Relaxed structures: amorphous SiO2/HfO2 with an oxide layer of 75% B and 25% V

Each slab has the added oxide between SiO2 below and HfO2 above. Learned potentials melted, quenched and relaxed it. DFT then relaxed only its middle, for up to 12 steps.

A slab (B6Hf24O110Si24V2), relaxed in r2SCAN:
166
Lattice="10.5 0 0 0 10.5 0 0 0 29" pbc="T T F"
O 4.413 2.258 5.278
O 3.94 5.146 5.328
O 2.058 3.404 5.467
O 4.41 7.723 5.582
O 2.868 0.084 5.739
O 1.858 6.798 5.737
O 5.436 10.142 5.669
Si 3.628 3.621 5.812
O 9.622 7.086 5.786
O 7.02 7.79 5.944
Si 4.308 0.776 6.026
O 0.536 1.276 5.975
Si 3.434 6.524 6.064
Si 5.616 8.594 6.233
O 0.703 9.109 6.156
O 10.113 3.799 6.307
Si 0.883 2.815 6.396
O 7.891 5.193 6.417
Si 0.564 7.515 6.414
Si 8.194 6.815 6.537
Si 1.424 10.497 6.475
O 8.135 2.381 7.128
Si 8.693 3.921 7.081
O 3.928 3.719 7.401
O 4.317 1.161 7.618
O 3.536 6.479 7.674
O 5.439 8.671 7.85
O 1.507 2.741 7.912
O 0.491 7.145 8.01
O 1.609 0.13 8.097
O 6.822 0.281 8.146
O 8.406 7.182 8.118
Si 7.302 1.797 8.412
Si 4.563 2.6 8.355
O 6.127 2.892 8.453
O 8.848 4.271 8.641
Si 1.221 1.483 8.899
Si 6.03 9.64 9
Si 9.74 7.282 9.056
O 10.171 1.528 9.311
Si 3.651 6.569 9.261
O 5.205 6.727 9.786
O 4.143 2.661 9.883
O 2.717 7.737 9.933
O 7.837 1.754 9.963
O 3.136 5.198 9.967
O 7.092 8.993 10.027
O 4.809 10.149 9.963
Si 8.794 4.798 10.142
O 9.828 6.028 10.08
O 9.794 8.495 10.088
O 1.927 1.586 10.357
Si 9.307 1.992 10.607
O 7.303 5.222 10.583
O 9.375 3.578 11.02
Si 3.206 2.23 11.101
Si 6.051 6.125 11.055
Si 2.44 7.907 11.541
Si 3.38 5.088 11.577
Si 7.109 8.881 11.649
Si 4.554 10.152 11.58
Si 9.898 8.274 11.713
O 4.977 5.239 11.899
O 0.989 8.536 11.932
O 3.926 1.089 11.998
O 9.774 1.254 11.96
O 2.9 3.577 11.984
O 6.648 7.345 11.958
O 3.558 8.964 12.049
O 2.624 6.407 12.209
O 8.612 9.187 12.195
O 6.012 9.905 12.274
O 9.561 6.885 12.51
O 10.334 4.142 13.56
B 8.831 6.603 13.643
B 8.917 4.155 13.81
O 8.259 5.34 13.766
Hf 10.063 1.696 13.851
O 8.476 2.916 14.125
O 1.467 2.118 14.377
B 0.549 4.629 14.63
O 8.722 7.528 14.643
B 2.309 3.132 14.703
O 1.893 4.453 14.69
O 1.044 8.163 14.714
O 9.759 0.027 14.844
O 3.596 3.064 15.198
O 3.689 9 15.158
O 10.355 5.112 15.683
Hf 9.751 8.78 15.713
V 2.213 8.414 15.875
O 6.329 10.212 15.9
O 3.882 0.874 15.98
B 4.18 2.211 16.07
V 4.756 9.877 16.325
O 2.834 7.017 16.684
O 1.613 9.749 16.845
O 5.012 2.663 17.056
O 0.361 7.572 17.193
O 4.906 8.407 17.364
O 8.598 9.279 17.35
O 8.376 1.667 17.514
Hf 10.134 5.67 17.529
O 1.583 2.128 17.674
O 8.401 6.551 17.663
Hf 7.185 0.161 17.773
Hf 3.659 5.639 17.938
O 5.597 5.641 17.891
O 5.027 0.206 18.157
O 1.601 5.348 18.307
Hf 1.425 0.347 18.668
O 10.028 4.023 18.725
B 6.635 5.496 18.755
Hf 4.836 2.275 18.988
O 3.552 3.915 19.031
O 7.149 4.238 18.981
Hf 1.422 7.784 19.012
Hf 8.541 7.984 19.018
Hf 8.526 2.778 19.105
Hf 1.486 3.368 19.129
O 0.129 9.32 19.191
O 2.828 9.375 19.196
Hf 4.812 8.838 19.265
O 6.887 9.257 19.288
O 6.753 1.534 19.541
O 3.452 6.915 19.475
O 3.108 1.428 19.625
O 10.438 1.584 19.617
O 6.881 6.594 19.616
O 10.225 6.743 19.608
O 1.529 2.69 21.219
O 5.03 2.688 21.216
O 8.531 2.688 21.216
O 1.529 7.941 21.226
O 5.029 7.939 21.221
O 8.534 7.938 21.224
O 1.532 0.163 21.416
O 5.032 0.162 21.413
O 8.536 0.161 21.416
O 1.532 5.415 21.419
O 5.03 5.414 21.417
O 8.533 5.413 21.416
Hf 3.282 1.278 21.701
Hf 6.784 1.276 21.701
Hf 10.283 1.278 21.703
Hf 3.281 6.529 21.709
Hf 6.783 6.527 21.707
Hf 10.282 6.529 21.71
Hf 1.531 3.941 22.805
Hf 5.031 3.939 22.802
Hf 8.532 3.939 22.802
Hf 1.532 9.194 22.809
Hf 5.032 9.192 22.805
Hf 8.534 9.191 22.807
O 3.284 2.646 23.172
O 6.782 2.647 23.17
O 10.279 2.645 23.175
O 3.28 5.087 23.232
O 6.782 5.087 23.23
O 10.282 5.086 23.232
O 3.287 7.898 23.181
O 6.779 7.899 23.176
O 10.28 7.896 23.184
O 3.281 10.34 23.229
O 6.784 10.339 23.228
O 10.284 10.338 23.232

A slab (B6Hf24O110Si24V2), relaxed in r2SCAN:
166
Lattice="10.5 0 0 0 10.5 0 0 0 29" pbc="T T F"
O 0.461 9.756 5.207
O 0.655 1.933 5.313
O 9.621 7.134 5.402
O 3.019 0.403 5.64
O 9.746 4.379 5.707
Si 1.363 0.512 5.817
Si 9.87 8.713 5.901
O 8.379 9.39 5.891
Si 10.28 2.947 6.298
O 5.738 10.232 6.32
Si 9.252 5.818 6.35
Si 4.124 10.233 6.697
O 8.962 2.128 6.835
O 7.651 5.815 6.756
O 4.944 6.432 6.834
O 3.642 8.702 6.758
Si 7.14 9.61 6.948
O 2.16 6.698 7.297
O 1.25 0.537 7.433
O 0.056 8.493 7.354
Si 6.43 6.566 7.548
Si 3.674 7.267 7.469
O 0.745 3.134 7.613
O 6.796 8.162 7.611
O 10.139 5.967 7.707
Si 0.728 7.141 7.949
O 7.773 0.113 8.061
O 4.055 0.388 8.191
Si 8.644 1.46 8.287
Si 0.999 1.764 8.47
O 10.056 1.308 9.101
O 6.143 5.999 9.07
O 3.961 7.389 9.064
O 7.835 2.553 9.154
O 2.203 1.805 9.495
O 1.083 7.401 9.502
Si 3.216 0.529 9.58
O 2.407 9.696 9.99
Si 5.143 6.851 10.053
Si 1.631 8.417 10.643
Si 7.8 3.061 10.678
O 5.909 8.142 10.655
O 4.177 1.031 10.758
O 8.284 4.603 10.826
O 6.609 0.233 10.899
O 6.228 2.841 11.078
O 4.475 5.99 11.26
Si 5.6 1.388 11.376
O 0.312 8.882 11.427
Si 6.698 9.241 11.538
O 8.237 8.884 11.648
O 8.703 2.182 11.724
O 2.614 7.718 11.725
O 9.42 6.675 12.153
Si 8.783 5.215 12.265
Si 9.588 8.3 12.303
O 0.716 1.867 12.491
Si 3.575 6.644 12.474
Si 9.8 2.549 12.878
O 9.879 4.182 12.871
O 5.293 1.434 13.004
O 5.989 9.438 12.968
B 1.821 1.453 13.144
O 7.418 5.18 13.167
O 2.827 2.412 13.343
O 2.688 5.647 13.396
O 4.861 4.144 13.516
O 4.635 7.366 13.461
O 2.034 0.197 13.563
O 9.791 8.809 13.807
V 4.415 2.522 13.977
Si 5.139 8.738 14.146
Si 6.31 4.599 14.177
O 9.405 2.053 14.361
O 3.84 9.586 14.623
B 2.507 9.933 14.621
O 0.597 6.554 14.67
O 6.663 3.122 14.784
Si 2.039 5.86 14.894
O 6.029 5.689 15.308
O 6.234 8.61 15.344
Hf 10.442 8.142 15.545
O 4.267 1.872 15.55
O 2.918 7.115 15.551
O 1.597 9.582 15.587
O 8.372 7.556 15.715
B 7.567 8.723 15.694
Hf 8.297 2.724 15.836
O 1.984 4.635 15.933
O 8.21 9.831 16.106
O 8.692 4.564 16.155
Hf 7.397 5.983 16.662
B 3.196 7.363 16.845
B 4.387 1.551 16.908
O 3.254 1.015 17.513
O 8.149 1.739 17.532
O 0.486 6.5 17.513
O 3.25 8.586 17.461
O 0.012 8.95 17.503
O 5.443 1.895 17.622
O 3.381 6.312 17.727
O 6.491 4.517 17.812
O 0.165 0.945 17.854
Hf 1.691 4.86 17.978
O 6.836 7.259 18.037
Hf 1.753 10.057 17.957
Hf 8.912 10.243 18.004
O 3.677 3.847 18.108
O 10.23 4.084 18.365
O 6.967 10.17 18.663
V 5.119 4.527 18.787
B 9.194 4.475 19.221
Hf 0.027 7.399 19.238
Hf 6.857 1.682 19.262
Hf 3.511 2.049 19.398
Hf 10.432 2.236 19.402
O 1.744 3.197 19.364
Hf 3.405 7.521 19.445
O 8.917 8.632 19.427
O 1.668 8.633 19.469
Hf 6.825 8.383 19.597
O 8.557 3.372 19.717
O 9.042 5.766 19.655
O 1.897 0.704 19.753
O 4.972 5.925 19.797
O 1.723 6.005 19.792
O 4.919 8.639 19.827
O 5.102 0.83 19.948
O 8.831 0.831 19.861
O 5.389 3.292 19.896
O 3.458 1.905 21.488
O 6.96 1.906 21.488
O 10.461 1.904 21.491
O 3.462 7.155 21.486
O 6.964 7.157 21.485
O 10.464 7.157 21.484
O 3.462 4.629 21.684
O 6.959 4.628 21.683
O 10.458 4.628 21.685
O 3.461 9.878 21.681
O 6.963 9.88 21.683
O 10.461 9.877 21.684
Hf 1.71 0.492 21.972
Hf 5.212 0.493 21.97
Hf 8.712 0.494 21.974
Hf 1.71 5.742 21.968
Hf 5.211 5.744 21.97
Hf 8.709 5.742 21.971
Hf 3.46 3.156 23.073
Hf 6.958 3.156 23.073
Hf 10.46 3.156 23.075
Hf 3.461 8.406 23.07
Hf 6.962 8.407 23.07
Hf 10.461 8.404 23.072
O 1.711 1.86 23.445
O 5.21 1.86 23.443
O 8.712 1.861 23.445
O 1.71 7.111 23.44
O 5.213 7.112 23.441
O 8.711 7.111 23.442
O 1.71 4.302 23.496
O 5.21 4.302 23.497
O 8.707 4.302 23.499
O 1.711 9.552 23.498
O 5.21 9.552 23.495
O 8.71 9.553 23.5

A slab (B6Hf24O110Si24V2), relaxed in r2SCAN:
166
Lattice="10.5 0 0 0 10.5 0 0 0 29" pbc="T T F"
O 3.448 8.718 5.179
O 0.634 7.739 5.333
O 6.03 9.548 5.308
O 8.596 8.468 5.667
O 4.009 0.845 5.775
O 7.993 0.663 5.94
Si 2.166 7.961 5.904
Si 4.506 9.771 5.89
O 9.42 3.087 6.058
O 2.666 6.396 6.131
Si 7.485 9.611 6.081
O 3.148 3.468 6.242
O 9.349 5.873 6.15
Si 9.773 7.464 6.223
O 10.472 0.589 6.324
Si 9.185 1.55 6.618
Si 3.411 1.947 6.837
Si 2.521 4.906 6.839
Si 9.834 4.478 6.864
O 0.948 4.583 7.013
O 1.863 9.152 7.019
Si 1.078 0.036 7.38
O 2.069 1.305 7.496
O 4.611 9.432 7.487
O 7.209 9.273 7.644
O 10.144 7.732 7.8
O 4.399 2.02 8.135
O 8.902 1.745 8.218
O 3.348 5.159 8.196
O 9.188 4.302 8.352
Si 5.838 8.989 8.442
O 0.243 10.16 8.72
O 5.655 7.423 8.831
Si 10.211 8.653 9.13
Si 9.123 2.923 9.305
O 5.787 10.348 9.409
Si 4.713 1.116 9.494
Si 3.301 5.658 9.749
O 7.45 5.853 9.826
O 0.619 7.555 9.929
O 3.396 0.364 10.146
Si 5.987 6.441 10.078
O 8.949 8.913 10.121
O 4.824 5.304 10.198
O 7.916 3.397 10.26
O 1.816 5.132 10.252
O 3.202 7.19 10.427
O 10.212 2.497 10.454
O 5.158 2.199 10.624
Si 0.635 6.15 10.71
Si 8.169 4.881 10.891
O 9.744 5.422 11.002
O 6.135 7.296 11.396
Si 8.956 9.401 11.692
Si 3.596 10.354 11.686
O 9.512 0.379 11.796
Si 2.751 7.668 11.922
O 4.924 9.463 11.85
Si 9.96 1.927 12.015
O 2.413 9.252 12.005
Si 4.827 2.423 12.22
O 1.234 6.843 12.17
O 7.491 4.864 12.334
O 7.493 9.337 12.338
Si 6.108 8.545 12.396
O 9.884 8.318 12.481
O 3.877 1.13 12.626
O 3.954 3.724 12.632
O 0.824 1.92 12.865
O 8.839 2.742 12.857
O 6.237 2.54 13.009
O 3.652 7.111 13.089
B 0.13 7.388 13.051
Si 7.492 3.548 13.358
B 4.849 6.84 13.759
O 5.784 7.861 13.814
O 5.091 5.601 14.21
O 0.105 6.791 14.226
V 3.656 4.104 14.415
O 2.43 5.081 14.503
V 1.227 1.96 14.652
O 2.903 2.549 14.811
O 7.389 4.143 14.831
B 0.468 7.569 15.348
O 0.117 8.832 15.308
O 1.152 0.428 15.393
O 0.23 2.976 15.362
O 4.621 3.975 16.049
Hf 6.184 5.299 16.096
B 0.172 10.028 16.111
O 9.397 0.135 16.22
O 1.265 6.981 16.272
O 5.353 7.083 16.334
B 1.449 5.844 16.974
O 7.757 5.149 17.549
O 2.693 5.543 17.484
O 0.636 9.789 17.548
O 0.396 5.23 17.652
O 3.128 9.069 17.811
O 2.916 1.916 17.87
O 5.415 1.974 17.933
O 8.152 2.181 17.867
Hf 4.35 7.435 17.988
O 5.623 9.2 17.957
Hf 9.396 0.463 18.134
O 0.128 2.173 18.053
Hf 4.13 3.575 18.084
O 5.239 5.369 18.07
Hf 9.3 3.792 18.2
Hf 4.173 0.273 18.31
O 8.782 8.841 18.504
B 9.141 7.757 19.242
Hf 1.55 9.092 19.216
Hf 1.534 1.975 19.417
Hf 6.796 2.07 19.42
Hf 6.744 5.44 19.427
O 2.524 7.232 19.446
O 2.675 3.818 19.55
Hf 1.551 5.45 19.454
Hf 6.863 9.058 19.475
O 7.85 0.338 19.576
O 2.696 0.228 19.709
O 8.018 7.093 19.695
O 10.417 7.465 19.691
O 7.964 3.833 19.761
O 5.447 7.312 19.78
O 0.17 0.283 19.882
O 5.38 0.298 19.935
O 5.38 3.715 19.861
O 0.083 3.942 19.887
O 6.521 2.048 21.54
O 1.272 2.058 21.538
O 1.274 5.546 21.533
O 6.523 5.55 21.536
O 1.274 9.049 21.538
O 6.524 9.044 21.539
O 3.996 2.047 21.732
O 9.245 2.052 21.73
O 3.998 5.547 21.729
O 9.247 5.55 21.726
O 3.998 9.046 21.73
O 9.249 9.053 21.732
Hf 5.113 0.297 22.023
Hf 10.362 0.303 22.022
Hf 5.113 3.799 22.022
Hf 10.365 3.801 22.02
Hf 5.116 7.297 22.023
Hf 10.365 7.299 22.017
Hf 2.528 2.049 23.121
Hf 7.778 2.049 23.122
Hf 2.529 5.547 23.118
Hf 7.781 5.548 23.12
Hf 2.529 9.046 23.12
Hf 7.779 9.047 23.121
O 1.236 0.304 23.492
O 3.675 0.295 23.545
O 6.485 0.298 23.492
O 8.926 0.3 23.548
O 1.237 3.805 23.495
O 3.678 3.797 23.546
O 6.488 3.801 23.492
O 8.929 3.799 23.545
O 1.238 7.298 23.489
O 3.678 7.297 23.546
O 6.488 7.299 23.496
O 8.929 7.298 23.542

A slab (B6Hf24O110Si24V2), relaxed in r2SCAN:
166
Lattice="10.5 0 0 0 10.5 0 0 0 29" pbc="T T F"
O 0.962 0.732 5.321
O 6.463 9.793 5.267
O 8.982 10.395 5.328
O 3.79 0.089 5.549
O 8.366 7.775 5.505
O 9.45 2.54 5.569
O 7.145 3.904 5.648
Si 7.912 9.303 5.846
Si 9.97 1.032 5.928
O 9.337 5.275 5.878
O 4.889 5.607 5.951
O 4.597 8.189 5.996
Si 5.062 9.721 6.105
Si 2.286 0.317 6.185
O 4.737 3.018 6.191
Si 8.681 3.822 6.216
Si 5.747 4.28 6.383
Si 9.066 6.73 6.56
Si 4.341 6.861 6.856
O 0.046 7.358 6.89
O 1.889 9.407 6.897
O 2.49 1.681 7.059
O 2.732 6.909 7.202
Si 3.699 2.698 7.381
O 9.979 0.842 7.544
Si 1.471 7.931 7.454
O 7.829 9.237 7.48
O 5.452 10.163 7.644
O 8.748 3.639 7.836
O 8.011 6.479 7.82
O 3.157 4.156 7.921
O 6.177 4.528 7.934
O 5.326 6.929 8.166
Si 6.609 5.971 8.54
Si 6.807 9.943 8.535
O 4.516 2.015 8.6
O 0.675 4.201 8.56
O 7.626 0.798 8.947
Si 9.267 0.777 9.001
O 1.196 8.158 9.04
Si 9.73 3.653 9.102
Si 2.163 4.121 9.198
O 9.748 2.153 9.739
O 9.717 9.878 9.694
O 6.79 9.003 9.802
O 2.474 2.707 10.001
Si 3.979 1.989 10.136
O 2.378 5.444 10.114
O 6.643 6.356 10.145
O 9.159 4.726 10.169
Si 0.135 8.629 10.167
O 9.816 7.281 10.644
O 4.148 0.482 10.751
Si 6.423 7.841 10.842
O 4.78 3.042 11.083
Si 9.612 5.8 11.287
O 4.958 8.37 11.341
O 0.925 9.207 11.44
Si 2.069 5.632 11.7
Si 4.515 9.864 11.921
O 0.508 5.227 11.961
O 7.452 7.889 12.097
O 2.258 7.124 12.254
O 2.953 4.543 12.443
Si 4.278 3.629 12.508
O 8.677 5.681 12.6
Si 1.855 8.653 12.628
O 3.163 9.57 12.758
O 5.659 10.384 12.931
O 5.476 4.581 13.08
O 3.871 2.368 13.413
O 9.552 2.486 13.484
V 7.861 7.316 13.737
B 5.318 5.711 13.827
O 1.04 8.722 14.032
O 10.486 0.368 14.097
B 9.431 1.271 14.102
Hf 9.371 4.321 14.147
O 6.472 6.442 14.152
O 4.148 6.176 14.273
O 7.722 8.767 14.481
Hf 6.458 0.199 14.706
O 8.258 0.95 14.723
B 0.372 9.725 14.73
O 9.293 6.643 14.839
Si 3.901 2.307 15.047
O 7.738 4.148 15.141
O 5.387 1.732 15.357
O 2.717 1.311 15.592
O 3.515 3.778 15.595
O 0.052 3.941 15.66
O 0.113 9.407 16.047
Hf 3.468 5.699 16.064
O 5.798 9.609 16.225
O 1.695 6.549 16.337
B 7.303 4.067 16.422
Hf 10.306 7.201 16.48
O 4.961 6.997 16.613
O 6.031 4.521 16.724
B 2.366 1.466 16.916
O 1.01 1.523 17.248
O 8.103 3.569 17.405
V 5.15 8.486 17.352
Hf 10.293 3.261 17.462
O 9.719 5.702 17.647
O 3.336 1.621 17.847
O 9.163 8.498 17.84
O 3.569 8.894 17.828
B 5.365 4.278 17.907
O 9.152 1.566 17.994
O 4.115 4.906 17.989
Hf 10.171 10.32 17.973
O 6.214 8.336 18.702
O 5.874 3.434 18.842
O 1.13 4.16 18.754
O 1.093 9.628 19.006
O 6.275 0.955 19.186
Hf 7.675 2.346 19.159
Hf 4.42 1.628 19.466
O 1.282 6.688 19.546
Hf 7.982 8.627 19.547
Hf 2.797 5.158 19.598
Hf 10.149 5.498 19.557
Hf 2.628 8.625 19.636
O 8.966 10.304 19.848
O 9.15 3.638 19.92
O 3.653 3.417 20.145
O 3.751 6.906 20.059
O 8.925 6.976 20.1
O 3.721 10.351 20.101
O 2.437 1.706 21.715
O 7.689 1.712 21.701
O 2.437 5.196 21.722
O 7.69 5.208 21.701
O 2.439 8.694 21.715
O 7.692 8.706 21.699
O 4.96 1.708 21.899
O 10.214 1.708 21.911
O 4.962 5.206 21.905
O 10.215 5.206 21.914
O 4.963 8.704 21.895
O 10.218 8.708 21.906
Hf 3.842 3.456 22.201
Hf 9.099 3.458 22.193
Hf 3.845 6.954 22.2
Hf 9.1 6.958 22.189
Hf 3.847 10.454 22.192
Hf 9.102 10.458 22.19
Hf 1.182 1.704 23.302
Hf 6.431 1.708 23.284
Hf 1.18 5.203 23.306
Hf 6.434 5.208 23.286
Hf 1.182 8.703 23.3
Hf 6.433 8.707 23.281
O 2.473 3.448 23.679
O 0.03 3.455 23.73
O 5.282 3.458 23.72
O 7.721 3.462 23.658
O 0.029 6.958 23.726
O 2.472 6.952 23.674
O 5.282 6.961 23.72
O 7.722 6.962 23.653
O 2.474 10.449 23.663
O 0.031 10.455 23.727
O 5.282 10.458 23.714
O 7.721 10.458 23.651

A slab (B6Hf24O110Si24V2), relaxed in r2SCAN:
166
Lattice="10.5 0 0 0 10.5 0 0 0 29" pbc="T T F"
O 3.967 4.629 5.113
O 3.258 1.998 5.348
O 1.226 3.705 5.404
O 4.621 7.228 5.446
Si 2.859 3.557 5.708
O 6.643 5.344 5.776
Si 5.016 5.669 5.86
O 6.356 9.007 6.11
O 9.648 1.973 6.176
O 9.304 4.615 6.156
O 8.404 7.239 6.214
O 3.869 9.921 6.165
O 8.76 9.915 6.337
Si 10.417 3.417 6.386
Si 4.815 8.59 6.38
Si 8.084 5.656 6.541
Si 3.644 0.997 6.595
Si 7.81 8.662 6.742
Si 8.967 0.831 7.125
O 5.014 1.647 7.183
O 2.965 3.715 7.319
O 4.716 5.544 7.438
O 2.458 1.23 7.737
O 7.546 1.38 7.683
O 0.539 3.223 7.905
O 4.599 8.04 7.909
O 2.336 6.853 8.093
O 8.011 5.58 8.169
Si 6.07 1.26 8.33
Si 2.073 2.758 8.271
Si 3.93 6.607 8.335
O 9.85 0.458 8.419
O 7.625 8.585 8.375
O 5.637 10.237 8.699
O 10.43 6.488 8.893
O 0.984 8.976 8.985
Si 1.226 7.377 9.154
Si 9.082 5.601 9.377
O 6.321 2.391 9.524
Si 6.565 9.088 9.484
Si 0.094 10.196 9.633
O 2.814 3.118 9.675
O 8.78 3.993 9.786
O 4.053 6.281 9.905
O 6.146 7.676 10.188
Si 7.268 3.495 10.293
O 0.957 0.868 10.364
O 6.369 4.854 10.415
O 8.429 6.453 10.587
O 1.687 7.048 10.667
O 7.204 9.989 10.674
O 0.693 3.559 10.894
Si 6.823 6.346 10.884
O 9.696 9.663 10.902
Si 2.325 3.597 11.145
Si 3.082 6.44 11.191
Si 0.75 2.011 11.49
O 7.604 2.884 11.779
O 2.947 4.926 11.762
Si 8.335 9.683 11.786
O 2.25 2.282 12.145
O 3.559 7.437 12.328
O 9.976 1.816 12.427
O 6.493 6.389 12.479
O 8.136 8.287 12.57
O 5.478 8.768 12.734
Si 8.784 2.856 12.868
O 8.08 0.175 13.053
O 9.442 4.314 13.116
B 4.255 8.278 13.12
Si 6.734 7.817 13.228
B 9.999 4.855 14.214
O 8.312 2.299 14.333
O 0.655 5.498 14.38
O 3.813 8.507 14.409
Si 8.202 0.694 14.573
O 6.667 7.845 14.827
O 6.971 4.998 15.179
O 9.537 0.057 15.295
O 4.763 5.893 15.428
O 9.309 4.72 15.489
B 5.605 4.819 15.474
O 10.443 7.848 15.547
O 6.97 0.402 15.571
Hf 4.918 7.781 15.803
O 5.186 3.59 15.91
B 7.982 4.392 15.873
V 10.205 9.281 16.322
Hf 0.395 5.906 16.421
B 6.416 0.156 16.8
O 7.815 3.652 17.005
O 5.804 9.435 17.019
O 1.744 4.675 17.123
O 1.137 9.682 17.093
O 8.962 8.911 17.534
O 3.797 7.831 17.647
O 6.433 1.128 17.807
Hf 5.607 3.233 17.789
O 9.597 5.539 17.904
O 0.899 7.184 18.055
O 5.61 5.128 18.309
O 0.129 2.417 18.413
O 3.692 2.475 18.483
O 7.158 7.43 18.709
Hf 2.141 8.605 18.732
Hf 2.006 3.734 18.782
Hf 9.047 3.799 18.795
Hf 5.314 8.436 18.881
V 8.248 8.799 19.129
O 7.064 3.215 19.301
O 8.954 0.009 19.511
O 3.933 9.702 19.475
O 1.588 10.373 19.592
O 6.745 9.692 19.66
O 0.428 4.468 19.803
Hf 10.488 6.348 19.779
Hf 0.093 1.129 19.94
Hf 7.178 1.241 19.938
Hf 3.476 1.062 19.993
O 2.975 5.092 19.965
Hf 6.569 5.623 19.99
O 8.549 5.303 20.116
O 9.102 7.926 20.325
O 1.626 7.608 20.424
O 5.293 1.722 20.506
O 1.864 2.261 20.484
O 8.923 2.304 20.507
O 5.291 7.286 20.49
B 3.863 5.311 20.931
O 5.094 4.752 21.018
O 0.047 0.954 22.124
O 3.552 0.955 22.128
O 7.049 0.957 22.127
O 0.05 6.204 22.124
O 3.552 6.205 22.127
O 7.045 6.205 22.129
O 0.052 3.48 22.319
O 3.553 3.482 22.319
O 7.046 3.483 22.321
O 0.05 8.732 22.319
O 3.552 8.731 22.32
O 7.048 8.733 22.318
Hf 1.802 2.366 22.607
Hf 5.299 2.365 22.611
Hf 8.799 2.366 22.608
Hf 1.8 7.617 22.605
Hf 5.3 7.615 22.609
Hf 8.799 7.617 22.608
Hf 0.051 4.952 23.707
Hf 3.552 4.951 23.71
Hf 7.049 4.951 23.712
Hf 0.051 10.204 23.708
Hf 3.552 10.201 23.711
Hf 7.051 10.202 23.711
O 1.796 0.997 24.081
O 5.304 0.996 24.087
O 8.802 0.996 24.083
O 1.803 3.804 24.134
O 5.298 3.801 24.142
O 8.8 3.802 24.134
O 1.797 6.246 24.077
O 5.3 6.244 24.085
O 8.802 6.243 24.078
O 1.803 9.056 24.132
O 5.301 9.053 24.138
O 8.799 9.054 24.134

A slab (B6Hf24O110Si24V2), relaxed in r2SCAN:
166
Lattice="10.5 0 0 0 10.5 0 0 0 29" pbc="T T F"
O 2.502 4.258 5.072
O 5.231 5.897 5.294
O 10.445 3.09 5.49
Si 3.899 4.96 5.721
O 7.493 2.953 5.915
O 4.702 3.563 6.049
O 7.966 6.501 5.95
Si 1.437 3.488 6.085
Si 9.06 3.06 6.43
Si 6.396 6.218 6.438
O 0.376 6.528 6.463
O 2.119 2.193 6.749
O 3.147 6.063 6.694
Si 6.14 3.351 6.798
Si 9.309 6.097 6.833
O 9.16 4.525 7.075
O 5.918 7.503 7.293
O 1.319 4.409 7.445
O 6.425 4.864 7.375
Si 1.668 5.991 7.384
O 9.197 1.808 7.464
O 5.834 2.175 7.868
O 5.696 10.062 8.032
O 3.481 0.656 8.114
Si 2.323 1.757 8.301
O 9.209 6.753 8.282
Si 5.029 0.92 8.532
Si 6.169 8.598 8.453
O 7.749 8.847 8.644
O 0.892 1.212 8.823
Si 9.854 1.72 8.946
O 1.892 6.64 8.864
Si 8.904 7.914 9.33
O 2.999 2.764 9.397
O 9.789 3.238 9.513
O 10.165 8.88 9.707
O 5.469 8.131 9.846
O 9.116 0.737 9.987
O 5.049 1.158 10.124
Si 1.78 6.239 10.442
Si 3.975 2.256 10.633
O 3.155 5.428 10.597
O 0.454 5.34 10.667
O 8.487 7.234 10.763
Si 9.916 10.074 10.801
Si 10.236 3.917 10.902
O 4.835 3.492 11.166
O 5.664 5.945 11.324
O 0.763 0.208 11.412
Si 5.524 7.565 11.362
Si 4.378 4.986 11.529
O 0.811 2.91 11.568
O 1.728 7.416 11.607
O 3.027 1.546 11.713
O 8.95 4.009 11.884
Si 1.454 1.532 12.03
O 9.033 9.456 12.009
O 4.181 7.801 12.202
Si 8.26 8.036 12.176
O 6.668 8.287 12.235
Si 2.717 7.936 12.807
O 3.737 4.985 13.01
O 2.688 9.527 13.198
O 8.797 1.643 13.257
Si 8.786 3.31 13.336
O 8.733 7.31 13.535
O 1.351 1.441 13.656
O 7.43 3.605 14.122
O 10.131 3.638 14.148
B 4.313 4.359 14.076
O 2.44 7.239 14.26
V 2.017 0.051 14.435
O 4.278 3.059 14.382
O 6.271 1.123 14.462
V 7.88 1.053 14.655
O 5.192 5.091 14.865
B 8.433 7.217 14.881
O 0.72 9.654 14.97
O 1.64 4.899 15.148
O 8.404 10.047 15.165
O 7.343 6.674 15.418
Hf 5.986 3.19 15.489
Si 0.309 4.022 15.55
Si 2.207 6.345 15.58
O 2.901 0.597 15.749
O 9.39 7.673 15.808
O 8.034 2.031 16.209
O 5.349 8.411 16.164
O 9.741 4.958 16.319
O 0.814 2.758 16.433
Hf 5.614 6.414 16.38
Hf 9.917 9.544 16.503
O 3.517 6.128 16.55
O 1.253 6.816 16.836
O 5.063 1.981 16.862
O 6.41 4.404 17.131
B 4.967 9.268 17.115
Hf 2.2 1.641 17.431
B 8.641 1.779 17.45
Hf 9.723 6.499 17.548
O 0.987 10.49 17.465
O 5.881 10.325 17.554
B 5.708 1.213 17.729
O 8.921 0.466 17.767
O 3.837 9.165 17.845
O 2.967 3.686 17.999
O 10.114 8.491 18.233
O 8.844 2.826 18.301
Hf 2.303 5.58 18.305
O 5.723 6.76 18.405
O 7.966 6.064 18.604
B 7.011 7.1 18.64
O 0.331 5.282 18.728
O 7.431 8.382 18.688
O 6.484 1.677 18.799
O 3.449 1.326 19.012
Hf 7.159 3.99 18.992
O 0.741 1.732 19.231
Hf 0.192 10.231 19.369
Hf 7.08 10.153 19.441
O 3.062 6.827 19.508
Hf 3.588 8.686 19.747
Hf 3.689 3.057 19.819
Hf 0.01 3.51 19.76
O 5.416 4.078 20.02
O 1.976 4.19 20.249
O 1.891 9.617 20.207
O 8.755 4.274 20.29
O 5.351 9.64 20.258
O 8.893 10.188 20.28
O 0.122 3.105 21.906
O 3.62 3.105 21.907
O 7.122 3.107 21.906
O 0.123 8.355 21.908
O 3.621 8.355 21.909
O 7.125 8.357 21.909
O 0.126 0.381 22.102
O 3.626 0.381 22.103
O 7.126 0.382 22.1
O 0.128 5.633 22.103
O 3.626 5.632 22.103
O 7.127 5.634 22.1
Hf 1.876 4.517 22.392
Hf 5.377 4.518 22.39
Hf 8.877 4.519 22.39
Hf 1.875 9.768 22.394
Hf 5.376 9.769 22.392
Hf 8.876 9.768 22.393
Hf 0.126 1.854 23.49
Hf 3.627 1.854 23.491
Hf 7.127 1.855 23.489
Hf 0.128 7.104 23.493
Hf 3.628 7.102 23.493
Hf 7.128 7.103 23.492
O 1.877 0.706 23.917
O 5.378 0.707 23.916
O 8.876 0.706 23.916
O 1.872 3.147 23.865
O 5.373 3.148 23.861
O 8.873 3.148 23.862
O 1.879 5.955 23.918
O 5.379 5.957 23.916
O 8.877 5.957 23.916
O 1.873 8.397 23.868
O 5.374 8.398 23.864
O 8.876 8.398 23.866
